Relaxed point defects in BaTeS3 (Pnma)

Each is one defect in a periodic cell, named by the atoms that it adds and removes. Nearby atoms may have rearranged, and its site needn't be the most stable one. Unless it was free, the lattice is the bulk crystal's, which may come from another functional.

Zn in place of one Te atom (Ba12S36Te11Zn, charge -2), loosely relaxed in r2SCAN+rVV10:
60
Lattice="-7.4349 6.9121 0 0 0 10.9809 7.4349 13.8243 0" pbc="T T T"
S -4.711 5.06 0.617
S 2.715 5.234 0.614
S 2.741 12.103 0.633
Ba -5.553 8.68 0.823
Ba 1.777 8.627 0.964
Ba 1.803 15.547 0.951
S -0.974 3.374 1.679
S -0.957 13.934 1.713
S 6.548 13.927 1.746
S -0.933 6.997 1.793
S -0.921 10.3 1.755
S -0.937 17.2 1.756
Te -3.544 5.169 2.681
Te -3.545 12.087 2.673
Te 3.908 12.11 2.696
Te 0.155 5.147 2.797
Te 0.146 12.132 2.8
Te 0.184 19.016 2.813
S -4.688 7.004 3.671
S -4.648 10.238 3.664
S 2.804 10.279 3.731
S 2.773 6.967 3.774
S 2.821 13.938 3.751
S 2.793 17.195 3.782
Ba -1.869 1.774 4.537
Ba -1.921 15.514 4.551
Ba -2.006 8.625 4.704
S -0.96 5.128 4.883
S -1.017 12.123 4.866
S 6.498 12.127 4.899
S -6.432 8.644 6.089
S 0.974 8.696 6.09
S 0.942 15.457 6.11
Ba 1.976 5.033 6.469
Ba -5.433 5.358 6.485
Ba 1.827 12.083 6.455
S -2.764 6.764 7.186
S -2.809 10.505 7.203
S 4.633 10.49 7.192
S 4.613 13.721 7.186
S -2.869 3.546 7.331
S -2.828 13.748 7.287
Te -0.146 1.741 8.162
Te -0.182 8.643 8.172
Te -0.22 15.53 8.182
Zn -3.305 8.624 8.334
Te 3.517 8.688 8.281
Te 3.506 15.502 8.303
S 0.866 3.574 9.23
S -6.493 6.846 9.234
S 0.991 6.843 9.22
S 0.91 17.346 9.228
S 0.947 10.451 9.275
S 0.808 13.693 9.266
Ba -1.939 11.844 9.944
Ba -1.889 5.431 9.953
Ba 5.609 12.106 9.997
S 4.657 8.774 10.363
S 4.675 15.432 10.364
S -2.766 8.639 10.506

Zn in place of one Te atom (Ba12S36Te11Zn), loosely relaxed in r2SCAN+rVV10:
60
Lattice="-7.4349 6.9121 0 0 0 10.9809 7.4349 13.8243 0" pbc="T T T"
S -4.706 5.128 0.557
S 2.754 5.181 0.653
S 2.666 12.057 0.653
Ba 1.78 8.693 0.949
Ba -5.51 8.792 0.908
Ba 1.826 15.58 0.938
S -0.979 7.041 1.649
S 6.611 13.906 1.597
S -0.916 3.358 1.655
S -0.96 17.185 1.727
S -0.956 10.309 1.812
S -0.855 13.947 1.882
Te -3.509 5.178 2.602
Te 0.142 5.204 2.698
Te 3.885 12.111 2.696
Te 0.193 19.005 2.738
Te -3.564 12.147 2.75
Te 0.147 12.071 2.943
S -4.649 7.001 3.631
S 2.866 17.168 3.678
S 2.71 7.033 3.776
S 2.834 10.279 3.766
S 2.798 13.93 3.755
S -4.612 10.325 3.854
Ba 5.602 15.514 4.455
Ba -1.902 8.513 4.565
Ba -1.931 15.531 4.576
S -1.004 5.215 4.765
S 6.528 12.193 4.841
S -1.065 12.065 4.996
S -6.424 8.787 6.049
S 0.958 8.594 6.124
S 0.984 15.551 6.053
Ba -5.351 5.124 6.328
Ba 1.759 5.217 6.521
Ba 1.865 12.046 6.468
S -2.647 6.691 7.103
S -2.662 3.413 7.207
S 4.582 10.388 7.237
S 4.637 13.616 7.21
S -2.825 13.639 7.271
Te -0.076 1.714 8.13
Te -0.15 15.595 8.133
Zn -4.026 8.039 8.172
Te -0.301 8.67 8.171
Te 3.585 15.467 8.248
Te 3.485 8.564 8.302
S -3.269 10.202 8.344
S -5.922 7.062 9.104
S 0.728 3.595 9.245
S 0.88 10.478 9.228
S 0.958 13.805 9.243
S 0.891 17.471 9.152
S 0.812 6.867 9.278
Ba -1.912 5.196 9.888
Ba 5.518 12.039 10.022
S -2.746 9.121 10.099
Ba -1.741 12.254 10.172
S 4.697 15.447 10.336
S -2.761 15.574 10.368

Zn in place of one Te atom (Ba12S36Te11Zn, charge +2), loosely relaxed in r2SCAN+rVV10:
60
Lattice="-7.4349 6.9121 0 0 0 10.9809 7.4349 13.8243 0" pbc="T T T"
S -4.553 11.586 0.476
S -4.728 5.178 0.595
S 2.691 12.046 0.671
Ba 1.839 8.789 0.901
Ba 1.907 15.597 0.938
Ba -5.851 8.527 1.058
S -0.869 6.992 1.616
S -1.062 3.328 1.702
S -0.872 10.291 1.745
S 6.404 13.814 1.678
S -0.951 17.136 1.691
S -0.792 13.94 1.836
Te -3.55 5.193 2.65
Te 0.163 5.115 2.656
Te 3.901 12.039 2.727
Te 0.137 18.945 2.767
Te -3.309 12.008 2.885
Te 0.226 12.067 2.864
S 2.841 6.941 3.552
S -4.718 6.984 3.714
S 2.86 17.154 3.691
S 2.767 10.226 3.78
S 2.828 13.886 3.755
S -4.462 10.293 3.976
Ba -1.834 8.368 4.461
Ba 5.599 15.469 4.518
Ba -1.883 15.573 4.536
S -0.89 5.168 4.773
S -1.146 12.081 4.863
S -0.926 19.008 4.881
S 1.03 15.528 6.024
S 0.928 8.619 6.107
S -6.247 8.77 6.202
Ba -5.369 5.082 6.347
Ba 1.911 12.08 6.421
Ba 1.787 5.228 6.578
S -2.608 3.462 7.14
S -2.758 6.854 7.142
S 4.627 10.392 7.216
S 4.67 13.648 7.205
S -2.781 13.651 7.199
Zn -4.389 8.214 7.78
Te -0.063 15.594 8.116
Te -0.144 1.735 8.209
Te -0.243 8.683 8.175
Te 3.618 15.522 8.201
Te 3.528 8.57 8.253
S -3.441 10.246 8.533
S -6.03 7.057 9.175
S 0.935 10.503 9.192
S 1.139 13.837 9.211
S 0.944 17.469 9.154
S 0.662 3.599 9.334
S 0.783 6.865 9.302
Ba -1.995 5.167 9.861
Ba 5.556 12.032 9.995
Ba -1.534 12.467 10.07
S 4.759 15.521 10.281
S -2.735 15.554 10.332
S -3.426 10.024 10.559

Zn in place of one Te atom (Ba12S36Te11Zn, charge +4), loosely relaxed in r2SCAN+rVV10:
60
Lattice="-7.4349 6.9121 0 0 0 10.9809 7.4349 13.8243 0" pbc="T T T"
S -4.617 5.395 0.587
S -4.668 12.029 0.647
S 2.523 12.164 0.651
Ba 1.758 8.654 0.905
Ba -5.476 8.639 1.086
Ba 1.845 15.49 1.066
S -0.864 17.228 1.546
S -0.96 6.987 1.641
S 6.493 13.981 1.633
S -0.768 3.345 1.698
S -0.965 10.325 1.691
S -0.848 14.011 2.037
Te -3.519 5.22 2.686
Te -3.538 12.107 2.725
Te 3.819 12.101 2.658
Te 0.125 19.05 2.675
Te 0.215 5.239 2.759
Te 0.128 12.04 2.947
S 2.77 17.191 3.642
S 2.811 7.07 3.685
S 2.769 10.26 3.694
S -4.537 7.01 3.87
S -4.606 10.298 3.87
S 2.82 13.885 3.873
Ba -1.916 1.789 4.315
Ba -1.753 8.613 4.367
Ba -1.971 15.672 4.543
S 6.325 12.066 4.708
S -0.961 5.223 4.84
S -1.106 11.882 4.986
S 1.183 8.645 5.995
S -6.621 8.307 6.082
S 0.905 15.528 6.057
Ba 1.679 18.834 6.209
Ba 1.971 5.442 6.275
Ba 1.794 12.003 6.396
S -2.877 3.705 7.164
S 5.09 13.911 7.211
S 4.613 10.531 7.293
S -2.611 13.764 7.33
Zn -5.162 8.094 7.877
Te -0.646 1.51 8.03
Te -0.112 8.621 7.962
S -3.131 7.121 8.126
Te -0.125 15.57 8.172
Te 3.595 8.655 8.347
Te 3.341 15.807 8.255
S -5.176 10.239 8.828
S -3.121 10.209 8.878
S 0.772 6.718 9.073
S 0.817 10.414 9.177
S 1.078 13.803 9.193
S 1.36 17.305 9.166
S -6.731 6.889 9.261
S -2.74 8.403 9.735
Ba -1.772 4.91 10.102
Ba 5.377 12.081 10.122
S 4.592 15.628 10.272
S 4.689 8.78 10.446
Ba -1.608 12.567 10.352

Zn in place of one Te atom (Ba12S36Te11Zn, charge -1, atomic moments summing to 0.7 μB), loosely relaxed in r2SCAN+rVV10:
60
Lattice="-7.4349 6.9121 0 0 0 10.9809 7.4349 13.8243 0" pbc="T T T"
S -4.724 5.096 0.61
S 2.724 5.212 0.615
S 2.741 12.082 0.628
Ba -5.628 8.672 0.877
Ba 1.806 15.558 0.949
Ba 1.822 8.623 0.971
S -0.982 3.386 1.694
S -0.894 10.296 1.741
S -0.944 13.912 1.706
S 6.501 13.924 1.734
S -0.941 17.196 1.738
S -0.899 6.99 1.773
Te -3.562 5.18 2.675
Te -3.541 12.075 2.677
Te 3.9 12.1 2.695
Te 0.154 5.149 2.817
Te 0.164 12.122 2.807
Te 0.156 19.02 2.804
S -4.689 7.009 3.69
S -4.635 10.232 3.686
S 2.797 10.269 3.736
S 2.812 13.935 3.74
S 2.779 6.962 3.766
S 2.769 17.207 3.765
Ba -1.899 1.776 4.525
Ba -1.907 15.509 4.527
Ba -1.947 8.624 4.57
S -0.99 5.16 4.894
S -1.006 12.113 4.872
S 6.464 12.114 4.889
S -6.452 8.652 6.076
S 0.969 8.665 6.09
S 0.963 15.475 6.094
Ba 1.917 5.041 6.438
Ba 1.864 12.094 6.435
Ba -5.52 5.347 6.457
S -2.865 6.916 7.194
S -2.868 10.387 7.204
S 4.643 10.443 7.2
S 4.621 13.765 7.198
S -2.845 3.621 7.283
S -2.796 13.667 7.261
Te -0.145 1.752 8.158
Te -0.146 8.634 8.181
Te -0.186 15.521 8.168
Te 3.538 8.624 8.273
Te 3.513 15.571 8.287
Zn -3.365 8.65 8.542
S 0.906 3.565 9.232
S 0.983 6.817 9.217
S -6.485 6.862 9.23
S 0.9 17.362 9.211
S 0.985 10.436 9.262
S 0.875 13.705 9.259
Ba -1.868 5.372 9.986
Ba -1.882 11.895 9.987
Ba 5.606 12.113 9.996
S 4.681 15.525 10.343
S -2.746 15.611 10.338
S -2.778 8.632 10.64

Zn in place of one Te atom (Ba12S36Te11Zn, charge +1, atomic moments summing to 0.6 μB), relaxed in r2SCAN+rVV10:
60
Lattice="-7.4349 6.9121 0 0 0 10.9809 7.4349 13.8243 0" pbc="T T T"
S -4.75 5.156 0.548
S 2.731 12.059 0.606
S -4.631 12.059 0.663
Ba -5.565 8.736 0.924
Ba 1.829 8.692 0.948
Ba 1.868 15.542 0.933
S -0.932 3.372 1.646
S -0.922 7.02 1.637
S 6.599 13.906 1.646
S -0.922 17.171 1.709
S -0.892 10.312 1.815
S -0.841 13.927 1.871
Te -3.538 5.193 2.59
Te 0.168 5.182 2.695
Te 3.926 12.092 2.659
Te 0.209 18.986 2.741
Te -3.532 12.127 2.77
Te 0.199 12.078 2.945
S -4.672 7.008 3.642
S 2.865 10.264 3.738
S 2.871 13.925 3.736
S 2.898 17.15 3.655
S 2.749 7.033 3.765
S -4.592 10.314 3.883
Ba -1.792 1.702 4.445
Ba -1.875 8.476 4.439
Ba -1.892 15.525 4.559
S -1.013 5.189 4.758
S 6.506 12.151 4.831
S -1.013 12.073 4.998
S 1.028 15.514 6.047
S 0.958 8.628 6.056
S -6.287 8.809 6.212
Ba 2.015 18.85 6.29
Ba 1.718 5.323 6.436
Ba 1.962 12.073 6.419
S -2.83 6.866 7.074
S -2.694 3.486 7.163
S 4.624 10.351 7.236
S 4.738 13.675 7.183
S -2.832 13.555 7.295
Zn -4.537 8.095 7.732
Te -0.253 8.739 8.096
Te -0.114 15.539 8.129
Te -0.212 1.807 8.216
Te 3.612 15.493 8.223
Te 3.549 8.534 8.321
S -3.752 9.869 9.015
S 0.706 6.897 9.218
S -6.248 7 9.161
S 0.928 10.498 9.175
S 1.02 13.764 9.223
S 0.955 17.397 9.152
S 0.705 3.685 9.276
Ba -2.018 5.296 9.849
Ba 5.631 12.055 10.008
Ba -1.69 12.232 10.195
S -2.561 8.903 10.307
S 4.764 15.523 10.299
S -2.716 15.528 10.381

Zn in place of one Te atom (Ba12S36Te11Zn, charge +3, atomic moments summing to 0.7 μB), loosely relaxed in r2SCAN+rVV10:
60
Lattice="-7.4349 6.9121 0 0 0 10.9809 7.4349 13.8243 0" pbc="T T T"
S -4.556 11.584 0.436
S -4.724 5.21 0.601
S 2.637 12.039 0.658
Ba 1.833 8.781 0.9
Ba 1.917 15.616 0.943
Ba -5.849 8.486 1.075
S -0.85 6.974 1.605
S -1.043 3.321 1.714
S -0.883 10.308 1.705
S 6.384 13.812 1.684
S -0.957 17.14 1.688
S -0.779 13.959 1.856
Te 0.173 5.109 2.666
Te -3.559 5.181 2.669
Te 3.869 12.027 2.706
Te 0.243 12.067 2.827
Te 0.131 18.945 2.763
Te -3.273 12.016 2.928
S 2.859 6.931 3.585
S 2.852 17.141 3.705
S -4.697 6.973 3.764
S 2.751 10.216 3.78
S 2.814 13.873 3.755
S -4.426 10.285 3.991
Ba -1.801 8.366 4.381
Ba 5.577 15.473 4.501
Ba -1.89 15.609 4.54
S -0.877 5.181 4.779
S -1.21 12.062 4.809
S 6.473 12.089 4.865
S 1.021 15.524 6.035
S 0.93 8.648 6.071
S -6.211 8.78 6.208
Ba 1.988 18.842 6.338
Ba 1.936 12.092 6.427
Ba 1.789 5.235 6.565
S -2.591 3.51 7.14
S -2.668 6.914 7.186
S 4.623 10.401 7.221
S -2.785 13.642 7.204
S 4.683 13.687 7.178
Zn -4.42 8.162 7.758
Te -0.258 8.673 8.11
Te -0.074 15.592 8.131
Te -0.132 1.763 8.213
Te 3.637 15.549 8.205
Te 3.55 8.572 8.266
S -3.396 10.167 8.584
S -6.049 7.039 9.154
S 0.86 10.486 9.173
S 1.168 13.85 9.209
S 0.939 17.466 9.159
S 0.73 6.871 9.26
S 0.708 3.604 9.35
Ba -1.966 5.109 9.923
Ba 5.53 12.027 9.994
Ba -1.523 12.517 10.091
S 4.779 15.536 10.285
S -2.754 15.56 10.359
S -3.434 10.032 10.598
